Relaxed structures: Pm-3m Sc3InN(110) on Fd-3m LaNi2(110)

4 cells of Sc3InN(110) on 3 of LaNi2(110), with [001] along [1-1-2]; the film is strained by +0.1% and +0.1% in the plane and +0.1% along its normal. The learned potential PET-MAD placed the film on the substrate, for up to three pairs of terminations. DFT then relaxed up to 6 Å on each side of the interface, with the rest of the substrate held and the rest of the film rigid, and the same atoms of each slab alone.

The strained slab of Pm-3m Sc3InN(110) alone (16 In, 16 N and 48 Sc atoms), relaxed in r2SCAN+rVV10:
80
Lattice="5.1454 7.2767 0 -10.2909 7.2767 0 0 0 25.6" pbc="T T F"
Sc 1.119 2.752 6.752
Sc -4.027 6.389 6.752
Sc 3.691 6.389 6.752
Sc -1.454 10.028 6.752
Sc -1.594 1.941 8.035
Sc -6.74 5.579 8.035
Sc 0.978 5.579 8.035
Sc -4.167 9.218 8.035
N -0.149 3.648 8.095
In -4.16 3.755 8.127
N -5.295 7.286 8.095
N 2.423 7.286 8.095
In -9.305 7.394 8.127
In -1.587 7.393 8.126
N -2.722 10.925 8.095
In -6.732 11.032 8.127
Sc -1.594 4.669 9.505
Sc -6.739 8.308 9.505
Sc 0.979 8.308 9.505
Sc -4.167 11.946 9.505
Sc 1.013 2.826 9.745
Sc -4.133 6.465 9.745
Sc 3.585 6.465 9.745
Sc -1.56 10.103 9.745
In -1.537 1.9 11.218
Sc -4.079 3.698 11.238
In -6.682 5.538 11.218
N -2.798 5.521 11.233
In 1.036 5.538 11.218
Sc -9.224 7.336 11.237
Sc -1.506 7.336 11.238
N -7.943 9.159 11.233
In -4.109 9.177 11.218
N -0.225 9.159 11.233
Sc -6.651 10.974 11.238
N -5.371 12.798 11.233
Sc 1.07 2.785 12.801
Sc -1.501 4.605 12.803
Sc -4.075 6.423 12.801
Sc 3.643 6.423 12.801
Sc -6.647 8.243 12.803
Sc 1.071 8.243 12.803
Sc -1.503 10.062 12.801
Sc -4.074 11.881 12.803
Sc -1.505 1.876 14.354
In -4.115 3.723 14.373
N -0.227 3.701 14.359
Sc -6.65 5.514 14.354
Sc 1.068 5.514 14.354
N -5.372 7.339 14.359
N 2.346 7.339 14.359
In -9.26 7.362 14.373
In -1.542 7.362 14.373
Sc -4.078 9.153 14.354
In -6.688 11 14.373
N -2.8 10.978 14.359
Sc -1.583 4.663 15.819
Sc -6.728 8.302 15.819
Sc 0.99 8.302 15.819
Sc -4.156 11.94 15.819
Sc 0.97 2.86 16.104
Sc -4.176 6.499 16.104
Sc 3.542 6.499 16.104
Sc -1.603 10.137 16.104
In -1.615 1.954 17.411
In -6.76 5.593 17.411
In 0.958 5.593 17.411
In -4.187 9.231 17.411
N -2.727 5.468 17.487
N -7.873 9.107 17.487
N -0.155 9.107 17.487
N -5.3 12.745 17.487
Sc -4.192 3.78 17.602
Sc -9.337 7.418 17.602
Sc -1.619 7.418 17.602
Sc -6.765 11.057 17.602
Sc -1.401 4.53 18.761
Sc -6.547 8.169 18.761
Sc 1.172 8.169 18.761
Sc -3.974 11.807 18.761

The interface (16 In, 30 La, 16 N, 60 Ni and 48 Sc atoms), relaxed in r2SCAN+rVV10:
170
Lattice="5.1454 7.2767 0 -10.2909 7.2767 0 0 0 38.4" pbc="T T F"
Ni 0.003 2.764 6.827
Ni -7.711 6.356 6.831
Ni -2.565 6.356 6.831
Ni 2.58 6.356 6.831
Ni -5.142 10.04 6.827
Ni 0.003 10.04 6.827
La -2.572 2.178 6.871
La -5.142 6.934 6.878
La 0.003 6.934 6.878
La -7.717 9.455 6.871
La -2.572 9.455 6.871
La -5.142 14.211 6.878
Ni -6.433 4.553 7.872
Ni -3.857 4.556 7.873
Ni -1.288 4.553 7.872
Ni 1.288 4.556 7.873
Ni -6.433 11.83 7.872
Ni -3.857 11.833 7.873
Ni 0 2.61 9.094
Ni -7.72 6.485 9.099
Ni -2.574 6.485 9.099
Ni 2.571 6.485 9.099
Ni -5.146 9.887 9.094
Ni 0 9.887 9.094
La -2.568 3.519 10.175
La -5.143 5.572 10.178
La 0.003 5.572 10.178
La -7.714 10.796 10.175
La -2.568 10.796 10.175
La -5.143 12.849 10.178
Ni -9.008 8.188 10.254
Ni -6.433 8.186 10.256
Ni -3.862 8.188 10.254
Ni -1.287 8.186 10.256
Ni 1.283 8.188 10.254
Ni 3.858 8.186 10.256
Ni 0 2.729 11.545
Ni -7.718 6.367 11.545
Ni -2.573 6.367 11.545
Ni 2.573 6.367 11.545
Ni -5.145 10.005 11.545
Ni 0 10.005 11.545
La 0 0 12.832
La -2.573 1.819 12.832
Ni -6.432 4.548 12.832
Ni -3.859 4.548 12.832
Ni -1.286 4.548 12.832
Ni 1.286 4.548 12.832
La -5.145 7.277 12.832
La 0 7.277 12.832
La -7.718 9.096 12.832
La -2.573 9.096 12.832
Ni -6.432 11.825 12.832
Ni -3.859 11.825 12.832
Ni 0.001 2.845 14.034
Ni -2.575 6.32 14.045
Ni -0.004 10.037 14.046
Ni 2.625 6.298 14.112
Ni -7.746 6.353 14.069
Ni -5.13 10.097 14.086
Ni -1.301 1.015 15.215
Ni -3.892 8.248 15.194
Ni -9.002 8.259 15.196
Ni -1.294 8.134 15.294
Ni 1.342 8.204 15.339
La -2.656 3.619 15.437
Ni -6.433 8.249 15.365
La -2.457 10.993 15.515
La -5.194 5.724 15.645
La -7.731 10.781 15.659
La -5.141 12.68 15.694
La 0.117 5.741 15.762
Ni -0.002 2.994 16.477
Ni -2.568 6.247 16.528
Ni -7.808 6.602 16.513
Ni -0.105 9.821 16.479
Ni 2.793 6.559 16.61
Ni -5.133 9.965 16.587
La -0.075 0.778 17.561
La -2.979 8.425 17.6
Ni -4.203 4.402 17.68
Ni -6.712 11.232 18.203
Ni 1.445 5.274 18.274
Ni -6.499 5.5 18.258
La 1.374 8.318 18.507
Ni -0.668 6.747 18.562
Ni -8.636 6.349 18.729
La -6.504 8.354 18.708
La -1.604 4.382 18.856
La -1.182 10.239 19.203
Sc -4.223 11.435 19.174
Sc 1.183 3.046 19.428
Sc 3.629 6.208 19.524
Sc -4.218 6.216 19.552
Sc -6.859 5.602 20.906
Sc 0.931 5.641 20.856
Sc -1.477 1.836 21.037
In -1.585 7.343 21
N 2.386 7.304 21.035
In -9.289 7.411 21.007
N -0.191 3.682 21.056
N -5.386 7.276 21.088
Sc -4.061 9.075 21.066
In -6.653 10.941 21.076
N -2.893 10.967 21.056
In -4.017 3.683 21.169
Sc -1.523 4.614 22.535
Sc -6.691 8.258 22.523
Sc 1.017 8.269 22.484
Sc -4.161 11.892 22.528
Sc 1.079 2.84 22.579
Sc -4.152 6.369 22.622
Sc 3.561 6.397 22.613
Sc -1.526 10.125 22.572
Sc -9.249 7.333 24.112
Sc -1.528 7.338 24.105
N -0.241 9.145 24.144
In -1.522 1.871 24.157
Sc -4.084 3.673 24.187
In -6.69 5.511 24.16
N -2.803 5.508 24.165
In 1.04 5.52 24.15
N -7.956 9.146 24.153
In -4.102 9.146 24.166
Sc -6.661 10.954 24.182
N -5.392 12.786 24.161
Sc 1.055 2.773 25.723
Sc -1.516 4.592 25.724
Sc -4.09 6.411 25.723
Sc 3.628 6.411 25.723
Sc -6.662 8.231 25.724
Sc 1.056 8.231 25.724
Sc -1.518 10.049 25.723
Sc -4.089 11.869 25.724
Sc -1.52 1.864 27.275
In -4.13 3.711 27.294
N -0.242 3.689 27.28
Sc -6.665 5.502 27.275
Sc 1.053 5.502 27.275
In -9.275 7.349 27.294
N -5.387 7.327 27.28
In -1.557 7.349 27.294
N 2.331 7.327 27.28
Sc -4.093 9.14 27.275
In -6.703 10.988 27.294
N -2.815 10.965 27.28
Sc -1.598 4.651 28.741
Sc -6.743 8.289 28.741
Sc 0.975 8.289 28.741
Sc -4.171 11.928 28.741
Sc 0.954 2.848 29.025
Sc -4.191 6.487 29.025
Sc 3.527 6.487 29.025
Sc -1.618 10.125 29.025
In -1.63 1.942 30.332
In -6.775 5.58 30.332
In 0.943 5.58 30.332
In -4.202 9.219 30.332
N -2.742 5.456 30.408
N -7.888 9.095 30.408
N -0.17 9.095 30.408
N -5.315 12.733 30.408
Sc -4.207 3.768 30.523
Sc -9.352 7.406 30.523
Sc -1.634 7.406 30.523
Sc -6.78 11.044 30.523
Sc -1.416 4.518 31.682
Sc -6.562 8.157 31.682
Sc 1.156 8.157 31.682
Sc -3.989 11.795 31.682
